Relaxed structures from a DFT study of O at the Σ7 (0001) twist grain boundary in hcp Ru

They can include metastable forms and reference structures, such as a clean host or a free molecule. Learned potentials proposed many of the starting structures, and made any amorphous part.

A periodic cell (ORu252), relaxed in r2SCAN with the first 42 atoms held:
253
Lattice="12.3917 0 0 -6.1959 10.7316 0 0 0 25.8435" pbc="T T T"
Ru 8.261 0 1.094
Ru 2.065 3.577 1.094
Ru -4.131 7.154 1.094
Ru 5.596 0.525 1.155
Ru 2.943 1.006 1.155
Ru 0.365 1.547 1.186
Ru 10.049 2.046 1.155
Ru 7.354 2.487 1.186
Ru 4.674 3.119 1.186
Ru -0.6 4.102 1.155
Ru 9.139 4.584 1.155
Ru 6.561 5.124 1.186
Ru 3.853 5.623 1.155
Ru 1.158 6.065 1.186
Ru -1.523 6.697 1.186
Ru 5.596 7.679 1.155
Ru 2.943 8.161 1.155
Ru 0.365 8.702 1.186
Ru -2.343 9.2 1.155
Ru -5.039 9.642 1.186
Ru 4.674 10.274 1.186
Ru 4.131 0 24.749
Ru 6.796 0.525 24.688
Ru 9.449 1.006 24.688
Ru -0.365 1.547 24.658
Ru 2.343 2.046 24.688
Ru 5.038 2.487 24.658
Ru 7.718 3.119 24.658
Ru -2.065 3.577 24.749
Ru 0.6 4.102 24.688
Ru 3.253 4.584 24.688
Ru 5.831 5.124 24.658
Ru 8.539 5.623 24.688
Ru -1.158 6.065 24.658
Ru 1.522 6.697 24.658
Ru 4.131 7.154 24.749
Ru 6.796 7.679 24.688
Ru -2.943 8.161 24.688
Ru -0.365 8.702 24.658
Ru 2.343 9.2 24.688
Ru 5.038 9.642 24.658
Ru -4.674 10.274 24.658
Ru 1.487 0.493 3.248
Ru 5.877 2.043 3.248
Ru 7.681 4.073 3.25
Ru -0.314 5.621 3.25
Ru 6.785 6.654 3.25
Ru -1.171 8.198 3.249
Ru 3.236 9.705 3.25
Ru 4.13 0.001 3.295
Ru 11.219 1.039 3.25
Ru 8.564 1.526 3.251
Ru 3.236 2.551 3.252
Ru 0.592 3.078 3.251
Ru -2.066 3.578 3.289
Ru 5.023 4.617 3.251
Ru 2.369 5.106 3.25
Ru -2.963 6.13 3.251
Ru 4.13 7.155 3.293
Ru 1.485 7.651 3.251
Ru -3.829 8.683 3.252
Ru 5.881 9.198 3.251
Ru 0.589 10.23 3.252
Ru 5.604 0.508 5.376
Ru 2.954 1.023 5.376
Ru 0.307 1.531 5.368
Ru 10.03 2.041 5.371
Ru 7.368 2.547 5.368
Ru 4.717 3.071 5.385
Ru 2.07 3.578 5.355
Ru -0.585 4.089 5.372
Ru 9.143 4.603 5.372
Ru 6.492 5.113 5.381
Ru 3.835 5.625 5.374
Ru 1.182 6.131 5.381
Ru -1.479 6.655 5.368
Ru -4.133 7.159 5.355
Ru 5.603 7.664 5.375
Ru 2.953 8.176 5.374
Ru 0.301 8.688 5.385
Ru -2.363 9.202 5.376
Ru -5.018 9.705 5.385
Ru 4.718 10.221 5.381
Ru 2.062 10.727 5.355
Ru 1.478 0.509 7.52
Ru 11.232 1.012 7.498
Ru 8.534 1.519 7.505
Ru 5.895 2.043 7.519
Ru 3.248 2.554 7.536
Ru 0.612 3.057 7.506
Ru -2.067 3.578 7.508
Ru 7.649 4.075 7.498
Ru 5.009 4.606 7.524
Ru 2.366 5.111 7.523
Ru -0.299 5.647 7.498
Ru -2.955 6.159 7.505
Ru 6.781 6.651 7.523
Ru 1.481 7.668 7.524
Ru -1.181 8.182 7.519
Ru -3.837 8.693 7.537
Ru 5.897 9.193 7.524
Ru 3.24 9.704 7.523
Ru 0.584 10.219 7.537
Ru 4.129 0.001 7.556
Ru 4.129 7.155 7.554
Ru 9.999 1.904 9.563
Ru 2.07 3.573 9.617
Ru -0.453 4.133 9.563
Ru 9.039 4.698 9.562
Ru -4.13 7.163 9.617
Ru 2.057 10.73 9.617
Ru 5.605 0.503 9.664
Ru 2.958 1.028 9.664
Ru 0.319 1.534 9.675
Ru 7.362 2.534 9.674
Ru 4.717 3.081 9.665
Ru 6.496 5.112 9.652
Ru 3.823 5.63 9.664
Ru 1.177 6.128 9.652
Ru -1.488 6.666 9.675
Ru 5.604 7.653 9.665
Ru 2.962 8.183 9.664
Ru 0.307 8.684 9.665
Ru -2.37 9.204 9.663
Ru -5.027 9.701 9.665
Ru 4.716 10.226 9.653
O -2.067 3.579 10.441
Ru 1.531 0.454 11.74
Ru 11.244 1.04 11.75
Ru 5.819 2.027 11.741
Ru 7.666 4.052 11.749
Ru 5.045 4.665 11.731
Ru 1.515 7.608 11.73
Ru -1.159 8.256 11.74
Ru 5.828 9.195 11.731
Ru 4.13 0.001 11.83
Ru 8.543 1.538 11.791
Ru 3.246 2.577 11.766
Ru 0.59 3.056 11.79
Ru 2.341 5.111 11.765
Ru -0.327 5.646 11.751
Ru -2.943 6.14 11.79
Ru 6.793 6.629 11.765
Ru 4.13 7.156 11.825
Ru -3.855 8.68 11.766
Ru 3.253 9.725 11.766
Ru 0.605 10.211 11.766
Ru -2.066 3.577 12.335
Ru 8.268 0.002 14.025
Ru 2.06 3.581 14.025
Ru 8.261 7.146 14.025
Ru 10.876 0.463 14.136
Ru 1.148 1.087 14.122
Ru 3.844 1.528 14.079
Ru 6.567 2.037 14.122
Ru 4.684 4.037 14.114
Ru 7.357 4.656 14.137
Ru 0.357 5.606 14.137
Ru 2.939 6.152 14.081
Ru 5.593 6.619 14.081
Ru -1.516 7.602 14.122
Ru 1.157 8.231 14.113
Ru 3.863 8.686 14.081
Ru 6.554 9.189 14.114
Ru -3.245 9.716 14.079
Ru -0.596 10.214 14.079
Ru 9.081 2.503 14.178
Ru -0.512 3.031 14.178
Ru -2.37 5.192 14.178
Ru 4.132 -0.001 16.222
Ru 6.789 0.5 16.19
Ru 9.439 1.01 16.221
Ru -0.311 1.518 16.22
Ru 2.369 2.049 16.19
Ru 5.02 2.536 16.184
Ru 7.67 3.087 16.22
Ru 0.603 4.089 16.222
Ru 3.241 4.603 16.184
Ru 5.881 5.111 16.194
Ru 8.549 5.629 16.222
Ru -1.158 6.123 16.22
Ru 1.488 6.66 16.192
Ru 4.132 7.153 16.225
Ru 6.786 7.657 16.185
Ru -2.958 8.179 16.189
Ru -0.31 8.693 16.184
Ru 2.369 9.2 16.184
Ru 5.027 9.69 16.193
Ru -4.705 10.23 16.184
Ru -2.064 3.576 16.264
Ru 10.913 0.499 18.347
Ru 1.183 1.022 18.327
Ru 3.835 1.527 18.311
Ru 6.492 2.04 18.327
Ru 9.145 2.549 18.331
Ru -0.586 3.065 18.332
Ru 2.074 3.575 18.303
Ru 4.717 4.081 18.324
Ru 7.369 4.606 18.346
Ru -2.363 5.113 18.331
Ru 0.306 5.622 18.346
Ru 2.955 6.131 18.311
Ru 5.603 6.646 18.312
Ru -4.133 7.161 18.303
Ru -1.478 7.665 18.327
Ru 1.177 8.181 18.323
Ru 3.833 8.682 18.311
Ru 6.498 9.197 18.324
Ru -3.241 9.709 18.311
Ru -0.593 10.222 18.311
Ru 2.061 10.724 18.303
Ru 4.131 -0.001 20.487
Ru 6.786 0.508 20.473
Ru 9.438 1.019 20.474
Ru -0.299 1.53 20.463
Ru 2.364 2.044 20.473
Ru 5.017 2.549 20.46
Ru 7.672 3.071 20.463
Ru -2.065 3.577 20.494
Ru 0.595 4.086 20.473
Ru 3.245 4.6 20.473
Ru 5.891 5.111 20.463
Ru 8.557 5.626 20.474
Ru -1.175 6.129 20.463
Ru 1.482 6.651 20.463
Ru 4.131 7.154 20.487
Ru 6.787 7.664 20.472
Ru -2.952 8.178 20.474
Ru -0.3 8.689 20.46
Ru 2.362 9.199 20.472
Ru 5.021 9.699 20.464
Ru -4.715 10.224 20.461
Ru 10.905 0.493 22.594
Ru 1.171 1.038 22.594
Ru 3.827 1.525 22.593
Ru 6.509 2.042 22.594
Ru 9.154 2.549 22.592
Ru -0.591 3.075 22.592
Ru 2.066 3.576 22.552
Ru 4.71 4.071 22.594
Ru 7.366 4.616 22.595
Ru -2.369 5.104 22.592
Ru 0.315 5.62 22.594
Ru 2.96 6.128 22.594
Ru 5.604 6.653 22.593
Ru -4.131 7.155 22.553
Ru -1.486 7.649 22.594
Ru 1.17 8.193 22.594
Ru 3.826 8.68 22.593
Ru 6.51 9.197 22.594
Ru -3.236 9.706 22.593
Ru -0.593 10.23 22.593
Ru 2.064 10.73 22.552

A periodic cell (ORu252), relaxed in r2SCAN with the first 42 atoms held:
253
Lattice="12.3917 0 0 -6.1959 10.7316 0 0 0 25.8435" pbc="T T T"
Ru 8.261 0 1.094
Ru 2.065 3.577 1.094
Ru -4.131 7.154 1.094
Ru 5.596 0.525 1.155
Ru 2.943 1.006 1.155
Ru 0.365 1.547 1.186
Ru 10.049 2.046 1.155
Ru 7.354 2.487 1.186
Ru 4.674 3.119 1.186
Ru -0.6 4.102 1.155
Ru 9.139 4.584 1.155
Ru 6.561 5.124 1.186
Ru 3.853 5.623 1.155
Ru 1.158 6.065 1.186
Ru -1.523 6.697 1.186
Ru 5.596 7.679 1.155
Ru 2.943 8.161 1.155
Ru 0.365 8.702 1.186
Ru -2.343 9.2 1.155
Ru -5.039 9.642 1.186
Ru 4.674 10.274 1.186
Ru 4.131 0 24.749
Ru 6.796 0.525 24.688
Ru 9.449 1.006 24.688
Ru -0.365 1.547 24.658
Ru 2.343 2.046 24.688
Ru 5.038 2.487 24.658
Ru 7.718 3.119 24.658
Ru -2.065 3.577 24.749
Ru 0.6 4.102 24.688
Ru 3.253 4.584 24.688
Ru 5.831 5.124 24.658
Ru 8.539 5.623 24.688
Ru -1.158 6.065 24.658
Ru 1.522 6.697 24.658
Ru 4.131 7.154 24.749
Ru 6.796 7.679 24.688
Ru -2.943 8.161 24.688
Ru -0.365 8.702 24.658
Ru 2.343 9.2 24.688
Ru 5.038 9.642 24.658
Ru -4.674 10.274 24.658
Ru 1.485 0.491 3.248
Ru 11.22 1.037 3.249
Ru 5.881 2.04 3.249
Ru 3.236 2.546 3.249
Ru 0.589 3.072 3.249
Ru 3.233 9.701 3.25
Ru 8.561 1.522 3.252
Ru 10.324 3.574 3.292
Ru 7.68 4.067 3.25
Ru 5.023 4.614 3.251
Ru 2.367 5.103 3.251
Ru -0.316 5.618 3.251
Ru -2.96 6.124 3.252
Ru 6.785 6.647 3.25
Ru 4.128 7.149 3.294
Ru 1.484 7.645 3.252
Ru -1.171 8.188 3.25
Ru -3.831 8.676 3.251
Ru 5.881 9.192 3.25
Ru 0.59 10.226 3.253
Ru -2.066 10.729 3.293
Ru 2.064 3.572 5.347
Ru 5.607 0.5 5.372
Ru 2.955 1.016 5.372
Ru 0.298 1.528 5.384
Ru 10.023 2.038 5.371
Ru 7.372 2.54 5.384
Ru 4.719 3.067 5.382
Ru -0.595 4.083 5.37
Ru 9.146 4.59 5.374
Ru 6.497 5.099 5.384
Ru 3.831 5.614 5.376
Ru 1.175 6.117 5.386
Ru -1.48 6.64 5.385
Ru 8.261 7.141 5.356
Ru 5.601 7.65 5.372
Ru 2.952 8.166 5.375
Ru 0.302 8.678 5.387
Ru -2.36 9.189 5.365
Ru -5.021 9.69 5.381
Ru 4.711 10.214 5.373
Ru 2.065 10.722 5.358
Ru 1.475 0.491 7.494
Ru 11.19 1.008 7.499
Ru 8.547 1.516 7.535
Ru 5.896 2.029 7.513
Ru 3.246 2.559 7.514
Ru 0.585 3.076 7.51
Ru 10.317 3.565 7.541
Ru 7.67 4.067 7.525
Ru 5.018 4.594 7.522
Ru 2.355 5.095 7.535
Ru -0.306 5.612 7.523
Ru -2.952 6.109 7.536
Ru 6.783 6.623 7.518
Ru 1.476 7.645 7.526
Ru -1.178 8.167 7.52
Ru -3.825 8.654 7.512
Ru 5.877 9.171 7.504
Ru 3.241 9.692 7.533
Ru 0.593 10.206 7.535
Ru -2.049 10.709 7.529
Ru 4.126 7.136 7.555
Ru 3.085 1.063 9.58
Ru 0.198 1.614 9.565
Ru 2.059 3.558 9.627
Ru 8.264 7.122 9.612
Ru -5.045 9.553 9.581
Ru 2.068 10.712 9.619
Ru 5.604 0.472 9.662
Ru 10.013 2.027 9.651
Ru 7.359 2.518 9.664
Ru 4.707 3.072 9.66
Ru -0.596 4.071 9.654
Ru 9.147 4.57 9.662
Ru 6.51 5.092 9.663
Ru 3.818 5.601 9.661
Ru 1.164 6.097 9.663
Ru -1.487 6.641 9.668
Ru 5.6 7.626 9.662
Ru 2.956 8.156 9.662
Ru 0.315 8.669 9.664
Ru -2.362 9.183 9.658
Ru 4.707 10.213 9.668
O 1.481 0.513 10.479
Ru 11.202 1.058 11.747
Ru 5.822 2.004 11.731
Ru 7.707 4.008 11.736
Ru 5.019 4.621 11.725
Ru -0.361 5.568 11.736
Ru 1.518 7.59 11.738
Ru -1.152 8.217 11.735
Ru 5.793 9.133 11.74
Ru 8.551 1.517 11.763
Ru 3.274 2.589 11.801
Ru 0.577 3.056 11.798
Ru 10.317 3.55 11.831
Ru 2.329 5.093 11.772
Ru -2.948 6.103 11.758
Ru 6.801 6.589 11.777
Ru 4.12 7.125 11.825
Ru -3.792 8.578 11.753
Ru 3.245 9.695 11.754
Ru 0.595 10.186 11.769
Ru -2.07 10.692 11.868
Ru 1.478 0.123 12.351
Ru 8.276 0.018 14.017
Ru 2.08 3.62 14.016
Ru 8.264 7.145 14.034
Ru 10.884 0.495 14.136
Ru 3.87 1.547 14.091
Ru 6.552 2.05 14.111
Ru 9.134 2.59 14.081
Ru -0.622 3.077 14.102
Ru 4.681 4.059 14.125
Ru 7.354 4.686 14.115
Ru -2.349 5.132 14.09
Ru 0.372 5.631 14.116
Ru 2.951 6.18 14.082
Ru 5.613 6.662 14.091
Ru -1.519 7.636 14.12
Ru 1.161 8.259 14.112
Ru 3.879 8.71 14.079
Ru 6.53 9.199 14.146
Ru -3.196 9.708 14.117
Ru -0.592 10.219 14.089
Ru 1.134 1.268 14.267
Ru 4.131 0.015 16.235
Ru 6.793 0.519 16.18
Ru 9.429 1.046 16.193
Ru -0.347 1.565 16.245
Ru 2.407 2.092 16.24
Ru 5.032 2.557 16.192
Ru 7.683 3.098 16.186
Ru -2.072 3.603 16.238
Ru 0.596 4.103 16.198
Ru 3.243 4.631 16.196
Ru 5.887 5.131 16.185
Ru 8.564 5.644 16.196
Ru -1.166 6.132 16.186
Ru 1.492 6.679 16.184
Ru 4.136 7.179 16.228
Ru 6.798 7.677 16.199
Ru -2.955 8.188 16.207
Ru -0.307 8.704 16.187
Ru 2.374 9.224 16.181
Ru 5.032 9.713 16.195
Ru -4.701 10.255 16.216
Ru 8.261 0.012 18.294
Ru 10.906 0.513 18.347
Ru 1.181 1.046 18.34
Ru 3.849 1.541 18.338
Ru 6.502 2.057 18.324
Ru 9.148 2.568 18.315
Ru -0.593 3.094 18.327
Ru 2.068 3.603 18.307
Ru 4.721 4.099 18.327
Ru 7.375 4.616 18.323
Ru -2.361 5.125 18.317
Ru 0.305 5.638 18.326
Ru 2.956 6.149 18.312
Ru 5.607 6.66 18.311
Ru -4.128 7.165 18.313
Ru -1.473 7.672 18.324
Ru 1.182 8.196 18.32
Ru 3.835 8.7 18.313
Ru 6.498 9.211 18.332
Ru -3.236 9.72 18.324
Ru -0.586 10.234 18.311
Ru 4.134 0.008 20.488
Ru 6.79 0.517 20.469
Ru 9.437 1.033 20.474
Ru -0.302 1.546 20.463
Ru 2.365 2.058 20.474
Ru 5.025 2.56 20.461
Ru 7.676 3.081 20.461
Ru -2.067 3.587 20.49
Ru 0.593 4.099 20.476
Ru 3.247 4.612 20.473
Ru 5.896 5.121 20.46
Ru 8.559 5.63 20.473
Ru -1.174 6.136 20.462
Ru 1.481 6.659 20.459
Ru 4.133 7.164 20.488
Ru 6.787 7.671 20.471
Ru -2.948 8.184 20.471
Ru -0.298 8.696 20.459
Ru 2.364 9.21 20.47
Ru 5.02 9.711 20.461
Ru -4.715 10.235 20.466
Ru 8.261 0.004 22.552
Ru 10.906 0.498 22.595
Ru 1.171 1.044 22.592
Ru 3.828 1.532 22.593
Ru 6.511 2.046 22.593
Ru 9.155 2.555 22.594
Ru -0.591 3.08 22.594
Ru 2.065 3.582 22.552
Ru 4.711 4.076 22.594
Ru 7.367 4.62 22.594
Ru -2.369 5.108 22.594
Ru 0.315 5.626 22.595
Ru 2.96 6.133 22.593
Ru 5.605 6.657 22.593
Ru -4.13 7.158 22.552
Ru -1.485 7.653 22.593
Ru 1.171 8.197 22.593
Ru 3.827 8.684 22.593
Ru 6.511 9.201 22.593
Ru -3.235 9.709 22.591
Ru -0.59 10.234 22.592

A periodic cell (ORu252), relaxed in r2SCAN with the first 42 atoms held:
253
Lattice="12.3917 0 0 -6.1959 10.7316 0 0 0 25.8435" pbc="T T T"
Ru 8.261 0 1.094
Ru 2.065 3.577 1.094
Ru -4.131 7.154 1.094
Ru 5.596 0.525 1.155
Ru 2.943 1.006 1.155
Ru 0.365 1.547 1.186
Ru 10.049 2.046 1.155
Ru 7.354 2.487 1.186
Ru 4.674 3.119 1.186
Ru -0.6 4.102 1.155
Ru 9.139 4.584 1.155
Ru 6.561 5.124 1.186
Ru 3.853 5.623 1.155
Ru 1.158 6.065 1.186
Ru -1.523 6.697 1.186
Ru 5.596 7.679 1.155
Ru 2.943 8.161 1.155
Ru 0.365 8.702 1.186
Ru -2.343 9.2 1.155
Ru -5.039 9.642 1.186
Ru 4.674 10.274 1.186
Ru 4.131 0 24.749
Ru 6.796 0.525 24.688
Ru 9.449 1.006 24.688
Ru -0.365 1.547 24.658
Ru 2.343 2.046 24.688
Ru 5.038 2.487 24.658
Ru 7.718 3.119 24.658
Ru -2.065 3.577 24.749
Ru 0.6 4.102 24.688
Ru 3.253 4.584 24.688
Ru 5.831 5.124 24.658
Ru 8.539 5.623 24.688
Ru -1.158 6.065 24.658
Ru 1.522 6.697 24.658
Ru 4.131 7.154 24.749
Ru 6.796 7.679 24.688
Ru -2.943 8.161 24.688
Ru -0.365 8.702 24.658
Ru 2.343 9.2 24.688
Ru 5.038 9.642 24.658
Ru -4.674 10.274 24.658
Ru 1.485 0.493 3.246
Ru 11.218 1.038 3.249
Ru 5.882 2.043 3.249
Ru 5.025 4.618 3.246
Ru -0.317 5.622 3.246
Ru 1.484 7.651 3.249
Ru 8.563 1.527 3.255
Ru 3.237 2.55 3.252
Ru 0.588 3.076 3.253
Ru 10.324 3.578 3.292
Ru 7.682 4.071 3.251
Ru 2.368 5.107 3.253
Ru -2.962 6.129 3.252
Ru 6.787 6.655 3.253
Ru 4.13 7.156 3.292
Ru -1.172 8.196 3.251
Ru -3.828 8.68 3.253
Ru 5.879 9.197 3.251
Ru 3.235 9.707 3.254
Ru 0.591 10.231 3.254
Ru -2.065 10.73 3.292
Ru 2.065 3.578 5.345
Ru 8.261 0 5.359
Ru 5.605 0.51 5.378
Ru 2.95 1.011 5.37
Ru 0.298 1.523 5.377
Ru 10.03 2.046 5.377
Ru 7.374 2.548 5.386
Ru 4.728 3.074 5.376
Ru -0.6 4.094 5.371
Ru 9.148 4.6 5.376
Ru 6.498 5.113 5.381
Ru 3.844 5.628 5.37
Ru 1.169 6.135 5.377
Ru -1.482 6.649 5.381
Ru -4.131 7.154 5.359
Ru 5.605 7.664 5.376
Ru 2.952 8.177 5.377
Ru 0.302 8.69 5.387
Ru -2.362 9.2 5.376
Ru -5.018 9.702 5.381
Ru 4.715 10.226 5.387
Ru 1.475 0.496 7.519
Ru 11.211 1.025 7.523
Ru 8.56 1.53 7.536
Ru 5.895 2.045 7.523
Ru 3.278 2.522 7.468
Ru 0.542 3.054 7.469
Ru 7.67 4.087 7.522
Ru 5.027 4.609 7.519
Ru 2.371 5.158 7.468
Ru -0.311 5.628 7.519
Ru -2.954 6.133 7.537
Ru 6.785 6.645 7.536
Ru 1.475 7.663 7.523
Ru -1.181 8.178 7.522
Ru -3.837 8.687 7.537
Ru 5.897 9.2 7.522
Ru 3.237 9.708 7.536
Ru 0.589 10.228 7.537
Ru 10.322 3.582 7.552
Ru 4.133 7.155 7.552
Ru -2.07 10.728 7.552
Ru 2.064 3.579 9.344
Ru 8.259 0.001 9.618
Ru 0.306 1.541 9.644
Ru 4.705 3.073 9.645
Ru 1.179 6.118 9.644
Ru 8.26 7.155 9.623
Ru 5.603 0.5 9.658
Ru 2.963 1.029 9.662
Ru 10.02 2.052 9.658
Ru 7.37 2.54 9.655
Ru -0.593 4.074 9.662
Ru 9.152 4.604 9.668
Ru 6.512 5.114 9.657
Ru 3.822 5.631 9.661
Ru -1.491 6.662 9.657
Ru 5.604 7.658 9.669
Ru 2.96 8.182 9.658
Ru 0.309 8.692 9.655
Ru -2.369 9.203 9.668
Ru -5.026 9.688 9.656
Ru 4.707 10.232 9.655
O 2.064 3.577 11.245
Ru 1.508 0.439 11.728
Ru 11.202 1.05 11.71
Ru 5.878 2.025 11.711
Ru 7.692 4.037 11.731
Ru 5.058 4.666 11.729
Ru -0.378 5.628 11.73
Ru 1.501 7.658 11.71
Ru -1.149 8.224 11.732
Ru 5.841 9.206 11.732
Ru 8.538 1.53 11.775
Ru 10.301 3.595 11.829
Ru -2.938 6.147 11.768
Ru 6.789 6.626 11.768
Ru 4.156 7.166 11.83
Ru -3.857 8.693 11.768
Ru 3.248 9.726 11.774
Ru 0.6 10.209 11.774
Ru -2.071 10.702 11.83
Ru 3.419 2.417 11.943
Ru 0.381 2.985 11.944
Ru 2.39 5.331 11.943
Ru 8.262 -0.001 14.025
Ru -4.13 7.153 14.018
Ru 10.882 0.469 14.111
Ru 1.166 1.084 14.125
Ru 6.547 2.031 14.111
Ru 9.136 2.569 14.09
Ru 2.066 3.577 14.093
Ru 4.675 4.042 14.125
Ru 7.353 4.66 14.116
Ru -2.342 5.11 14.091
Ru 0.36 5.601 14.125
Ru 5.599 6.626 14.091
Ru -1.515 7.611 14.116
Ru 1.164 8.226 14.111
Ru 3.857 8.69 14.089
Ru 6.56 9.187 14.116
Ru -3.253 9.722 14.091
Ru -0.597 10.2 14.089
Ru 3.88 1.503 14.174
Ru -0.635 3.042 14.175
Ru 2.956 6.181 14.174
Ru 6.789 0.501 16.187
Ru 9.435 1.023 16.187
Ru -0.309 1.524 16.207
Ru 2.368 2.043 16.211
Ru 5.033 2.545 16.207
Ru 7.678 3.08 16.186
Ru 0.589 4.083 16.212
Ru 3.245 4.603 16.211
Ru 5.887 5.114 16.194
Ru 8.563 5.628 16.188
Ru -1.174 6.116 16.193
Ru 1.478 6.66 16.207
Ru 6.791 7.657 16.188
Ru -2.957 8.176 16.188
Ru -0.309 8.684 16.186
Ru 2.369 9.204 16.187
Ru 5.028 9.697 16.186
Ru -4.708 10.231 16.193
Ru 10.306 3.584 16.253
Ru 4.15 7.168 16.253
Ru -2.06 10.709 16.253
Ru 8.262 -0.001 18.297
Ru 10.91 0.503 18.325
Ru 1.179 1.022 18.332
Ru 3.838 1.528 18.322
Ru 6.501 2.041 18.325
Ru 9.145 2.549 18.318
Ru -0.594 3.065 18.323
Ru 2.066 3.576 18.307
Ru 4.721 4.084 18.333
Ru 7.373 4.603 18.327
Ru -2.364 5.112 18.32
Ru 0.298 5.621 18.332
Ru 2.954 6.135 18.322
Ru 5.611 6.644 18.32
Ru -4.13 7.153 18.296
Ru -1.477 7.659 18.327
Ru 1.179 8.184 18.324
Ru 3.833 8.69 18.319
Ru 6.497 9.198 18.327
Ru -3.246 9.703 18.319
Ru -0.585 10.22 18.319
Ru 6.789 0.508 20.473
Ru 9.439 1.021 20.474
Ru -0.301 1.532 20.463
Ru 2.363 2.045 20.475
Ru 5.02 2.549 20.463
Ru 7.675 3.071 20.462
Ru 10.325 3.576 20.488
Ru 0.591 4.085 20.474
Ru 3.243 4.6 20.475
Ru 5.896 5.11 20.464
Ru 8.557 5.623 20.472
Ru -1.177 6.127 20.464
Ru 1.479 6.649 20.463
Ru 4.132 7.156 20.488
Ru 6.789 7.664 20.472
Ru -2.952 8.175 20.472
Ru -0.301 8.687 20.462
Ru 2.362 9.201 20.474
Ru 5.02 9.704 20.462
Ru -4.717 10.225 20.464
Ru -2.064 10.729 20.488
Ru 8.261 -0.001 22.553
Ru 10.906 0.493 22.593
Ru 1.171 1.038 22.594
Ru 3.827 1.525 22.593
Ru 6.511 2.042 22.593
Ru 9.155 2.551 22.594
Ru -0.593 3.075 22.593
Ru 2.065 3.576 22.554
Ru 4.71 4.071 22.593
Ru 7.367 4.615 22.595
Ru -2.369 5.103 22.593
Ru 0.314 5.62 22.594
Ru 2.96 6.129 22.593
Ru 5.605 6.653 22.593
Ru -4.131 7.153 22.551
Ru -1.486 7.649 22.595
Ru 1.17 8.193 22.593
Ru 3.827 8.68 22.594
Ru 6.51 9.197 22.595
Ru -3.237 9.704 22.593
Ru -0.592 10.23 22.594
